Relaxed structures from a DFT study of CH3CO adsorbed on Ru(0001) precovered with 13.8 O per nm²

They can include metastable forms and reference structures, such as a clean host or a free molecule. Learned potentials proposed many of the starting structures, and made any amorphous part.

A slab (C2H3O15Ru64), relaxed in rev-vdW-DF2 with the first 32 atoms held:
84
Lattice="10.8425 0 0 -5.4212 9.3898 0 0 0 25" pbc="T T F"
Ru 0 1.565 6
Ru 2.711 1.565 6
Ru 5.421 1.565 6
Ru 8.132 1.565 6
Ru -1.355 3.912 6
Ru 1.355 3.912 6
Ru 4.066 3.912 6
Ru 6.777 3.912 6
Ru -2.711 6.26 6
Ru 0 6.26 6
Ru 2.711 6.26 6
Ru 5.421 6.26 6
Ru -4.066 8.607 6
Ru -1.355 8.607 6
Ru 1.355 8.607 6
Ru 4.066 8.607 6
Ru 1.355 0.783 8.138
Ru 4.066 0.783 8.138
Ru 6.777 0.783 8.138
Ru 9.487 0.783 8.138
Ru 0 3.13 8.138
Ru 2.711 3.13 8.138
Ru 5.421 3.13 8.138
Ru 8.132 3.13 8.138
Ru -1.355 5.477 8.138
Ru 1.355 5.477 8.138
Ru 4.066 5.477 8.138
Ru 6.777 5.477 8.138
Ru -2.711 7.825 8.138
Ru 0 7.825 8.138
Ru 2.711 7.825 8.138
Ru 5.421 7.825 8.138
Ru 6.768 3.919 10.227
Ru 2.699 6.268 10.24
Ru -4.055 8.606 10.248
Ru -0.002 1.568 10.276
Ru 2.716 1.56 10.252
Ru 5.412 1.56 10.255
Ru 8.131 1.567 10.269
Ru -1.358 3.912 10.27
Ru 1.351 3.927 10.261
Ru 4.057 3.938 10.297
Ru -2.709 6.271 10.253
Ru -0.006 6.261 10.267
Ru 5.397 6.252 10.295
Ru -1.367 8.614 10.273
Ru 1.353 8.609 10.267
Ru 4.047 8.605 10.258
Ru 2.748 3.132 12.41
Ru 5.409 3.172 12.384
Ru 6.73 5.463 12.385
Ru 5.432 7.791 12.397
Ru 1.366 0.77 12.486
Ru 4.065 0.814 12.467
Ru 6.779 0.782 12.483
Ru 9.49 0.774 12.482
Ru 0.011 3.131 12.485
Ru 8.133 3.127 12.49
Ru 4.15 5.426 12.539
Ru -1.355 5.472 12.485
Ru 1.38 5.464 12.465
Ru -2.742 7.808 12.465
Ru -0.001 7.824 12.48
Ru 2.733 7.812 12.46
O 0.01 1.558 13.681
O 2.74 1.615 13.684
O 5.401 1.646 13.656
O 8.128 1.557 13.699
O -1.351 3.917 13.698
O 1.433 3.903 13.666
O 6.704 3.955 13.67
O -2.796 6.234 13.66
O 2.749 6.242 13.675
O 0.014 6.256 13.685
O -4.106 8.541 13.687
O 4.112 8.543 13.665
O -1.376 8.615 13.667
O 1.364 8.594 13.685
C 4.519 5.009 14.737
O 4.036 4.008 15.157
H 6.235 6.179 15.253
H 4.687 7.048 15.357
C 5.18 6.085 15.546
H 5.104 5.811 16.607

A slab (C2H3O15Ru64), relaxed in rev-vdW-DF2 with the first 32 atoms held:
84
Lattice="10.8425 0 0 -5.4212 9.3898 0 0 0 25" pbc="T T F"
Ru 0 1.565 6
Ru 2.711 1.565 6
Ru 5.421 1.565 6
Ru 8.132 1.565 6
Ru -1.355 3.912 6
Ru 1.355 3.912 6
Ru 4.066 3.912 6
Ru 6.777 3.912 6
Ru -2.711 6.26 6
Ru 0 6.26 6
Ru 2.711 6.26 6
Ru 5.421 6.26 6
Ru -4.066 8.607 6
Ru -1.355 8.607 6
Ru 1.355 8.607 6
Ru 4.066 8.607 6
Ru 1.355 0.783 8.138
Ru 4.066 0.783 8.138
Ru 6.777 0.783 8.138
Ru 9.487 0.783 8.138
Ru 0 3.13 8.138
Ru 2.711 3.13 8.138
Ru 5.421 3.13 8.138
Ru 8.132 3.13 8.138
Ru -1.355 5.477 8.138
Ru 1.355 5.477 8.138
Ru 4.066 5.477 8.138
Ru 6.777 5.477 8.138
Ru -2.711 7.825 8.138
Ru 0 7.825 8.138
Ru 2.711 7.825 8.138
Ru 5.421 7.825 8.138
Ru 8.118 1.563 10.248
Ru -1.356 3.922 10.25
Ru 4.068 3.909 10.226
Ru 2.703 6.284 10.247
Ru 4.065 8.612 10.247
Ru 0.002 1.562 10.265
Ru 2.702 1.569 10.272
Ru 5.422 1.567 10.251
Ru 1.351 3.914 10.263
Ru 6.772 3.929 10.295
Ru -2.71 6.272 10.264
Ru -0.003 6.267 10.26
Ru 5.427 6.296 10.319
Ru -4.084 8.618 10.261
Ru -1.355 8.613 10.26
Ru 1.352 8.61 10.267
Ru 8.093 3.136 12.395
Ru 5.444 3.173 12.391
Ru -1.346 5.449 12.429
Ru 4.071 5.457 12.361
Ru 1.343 0.777 12.491
Ru 4.074 0.797 12.482
Ru 6.771 0.823 12.463
Ru 9.482 0.79 12.479
Ru -0.01 3.122 12.477
Ru 2.712 3.129 12.48
Ru 6.712 5.407 12.466
Ru 1.349 5.473 12.47
Ru -0.01 7.823 12.477
Ru 2.731 7.816 12.468
Ru -2.723 7.856 12.45
Ru 5.405 7.683 12.708
O -2.717 6.229 13.572
O -0.012 1.563 13.693
O 2.716 1.568 13.69
O 8.098 1.633 13.675
O 5.449 1.654 13.668
O -1.438 3.908 13.657
O 1.352 3.917 13.688
O 4.134 3.95 13.65
O -0.015 6.25 13.676
O 2.756 6.232 13.659
O -4.027 8.62 13.735
O -1.353 8.607 13.685
O 1.357 8.621 13.657
O 4.006 8.655 13.722
O 6.054 5.494 14.537
C 5.426 6.559 14.512
H 3.769 7.191 15.689
C 4.863 7.116 15.774
H 5.246 8.137 15.919
H 5.14 6.463 16.611

A slab (C2H3O15Ru64), relaxed in rev-vdW-DF2 with the first 32 atoms held:
84
Lattice="10.8425 0 0 -5.4212 9.3898 0 0 0 25" pbc="T T F"
Ru 0 1.565 6
Ru 2.711 1.565 6
Ru 5.421 1.565 6
Ru 8.132 1.565 6
Ru -1.355 3.912 6
Ru 1.355 3.912 6
Ru 4.066 3.912 6
Ru 6.777 3.912 6
Ru -2.711 6.26 6
Ru 0 6.26 6
Ru 2.711 6.26 6
Ru 5.421 6.26 6
Ru -4.066 8.607 6
Ru -1.355 8.607 6
Ru 1.355 8.607 6
Ru 4.066 8.607 6
Ru 1.355 0.783 8.138
Ru 4.066 0.783 8.138
Ru 6.777 0.783 8.138
Ru 9.487 0.783 8.138
Ru 0 3.13 8.138
Ru 2.711 3.13 8.138
Ru 5.421 3.13 8.138
Ru 8.132 3.13 8.138
Ru -1.355 5.477 8.138
Ru 1.355 5.477 8.138
Ru 4.066 5.477 8.138
Ru 6.777 5.477 8.138
Ru -2.711 7.825 8.138
Ru 0 7.825 8.138
Ru 2.711 7.825 8.138
Ru 5.421 7.825 8.138
Ru 5.41 1.57 10.246
Ru 8.113 1.565 10.244
Ru 4.064 3.894 10.236
Ru 4.049 8.603 10.249
Ru -0.008 1.566 10.269
Ru 2.706 1.573 10.26
Ru -1.361 3.923 10.256
Ru 1.346 3.911 10.271
Ru 6.739 3.905 10.325
Ru -2.704 6.263 10.264
Ru -0.007 6.263 10.26
Ru 2.705 6.27 10.253
Ru 5.414 6.259 10.287
Ru -4.07 8.611 10.251
Ru -1.359 8.612 10.26
Ru 1.354 8.607 10.264
Ru 8.119 3.132 12.419
Ru -1.348 5.452 12.446
Ru 4.101 5.483 12.392
Ru -2.728 7.849 12.426
Ru 5.404 7.794 12.399
Ru 1.344 0.78 12.477
Ru 4.053 0.788 12.466
Ru 6.778 0.806 12.459
Ru 9.482 0.773 12.481
Ru -0.022 3.134 12.485
Ru 2.691 3.124 12.481
Ru 1.359 5.483 12.478
Ru 6.699 5.492 12.454
Ru -0.009 7.821 12.48
Ru 2.738 7.815 12.462
Ru 5.504 3.201 12.637
O -2.723 6.271 13.579
O 5.404 1.519 13.69
O -0.011 1.56 13.686
O 2.709 1.56 13.693
O 8.119 1.597 13.684
O -1.428 3.916 13.688
O 1.342 3.921 13.688
O 4.011 3.978 13.693
O -0.01 6.259 13.685
O 2.784 6.255 13.659
O -4.11 8.539 13.657
O 4.106 8.549 13.681
O -1.376 8.605 13.671
O 1.372 8.611 13.659
C 6.255 3.855 14.489
O 6.299 5.087 14.555
H 7.065 2.185 15.566
C 6.374 3.024 15.72
H 5.385 2.595 15.942
H 6.708 3.666 16.545

A slab (C2H3O15Ru64), relaxed in rev-vdW-DF2 with the first 32 atoms held:
84
Lattice="10.8425 0 0 -5.4212 9.3898 0 0 0 25" pbc="T T F"
Ru 0 1.565 6
Ru 2.711 1.565 6
Ru 5.421 1.565 6
Ru 8.132 1.565 6
Ru -1.355 3.912 6
Ru 1.355 3.912 6
Ru 4.066 3.912 6
Ru 6.777 3.912 6
Ru -2.711 6.26 6
Ru 0 6.26 6
Ru 2.711 6.26 6
Ru 5.421 6.26 6
Ru -4.066 8.607 6
Ru -1.355 8.607 6
Ru 1.355 8.607 6
Ru 4.066 8.607 6
Ru 1.355 0.783 8.138
Ru 4.066 0.783 8.138
Ru 6.777 0.783 8.138
Ru 9.487 0.783 8.138
Ru 0 3.13 8.138
Ru 2.711 3.13 8.138
Ru 5.421 3.13 8.138
Ru 8.132 3.13 8.138
Ru -1.355 5.477 8.138
Ru 1.355 5.477 8.138
Ru 4.066 5.477 8.138
Ru 6.777 5.477 8.138
Ru -2.711 7.825 8.138
Ru 0 7.825 8.138
Ru 2.711 7.825 8.138
Ru 5.421 7.825 8.138
Ru 2.721 1.56 10.234
Ru -2.719 6.254 10.249
Ru 5.415 6.258 10.23
Ru 4.049 8.617 10.248
Ru -0.015 1.571 10.255
Ru 5.405 1.561 10.256
Ru 8.132 1.571 10.275
Ru -1.359 3.916 10.264
Ru 1.349 3.929 10.259
Ru 6.769 3.932 10.252
Ru 4.059 3.965 10.339
Ru -0.003 6.262 10.277
Ru 2.714 6.268 10.256
Ru -4.069 8.612 10.288
Ru -1.359 8.625 10.254
Ru 1.348 8.613 10.264
Ru 1.344 0.738 12.409
Ru 2.715 3.124 12.406
Ru 5.403 3.139 12.395
Ru -2.745 7.845 12.393
Ru 5.441 7.842 12.386
Ru 4.031 0.803 12.456
Ru 6.766 0.778 12.483
Ru 9.511 0.764 12.463
Ru -0.003 3.123 12.5
Ru 8.126 3.132 12.489
Ru -1.361 5.47 12.483
Ru 1.387 5.462 12.47
Ru 6.754 5.496 12.453
Ru -0.011 7.835 12.485
Ru 2.707 7.826 12.495
Ru 4.084 5.358 12.721
O 2.662 1.545 13.648
O 0.037 1.501 13.681
O 5.377 1.616 13.66
O 8.142 1.552 13.675
O -1.367 3.912 13.713
O 1.409 3.896 13.678
O 6.711 3.925 13.673
O -2.744 6.321 13.655
O 0.004 6.252 13.665
O 2.664 6.282 13.739
O 5.516 6.38 13.691
O -1.44 8.621 13.662
O 1.338 8.617 13.71
O 4.135 8.592 13.672
C 4.103 4.596 14.953
O 3.84 3.471 15.197
H 4.079 6.657 15.645
C 4.412 5.666 15.963
H 5.505 5.688 16.091
H 3.937 5.363 16.906
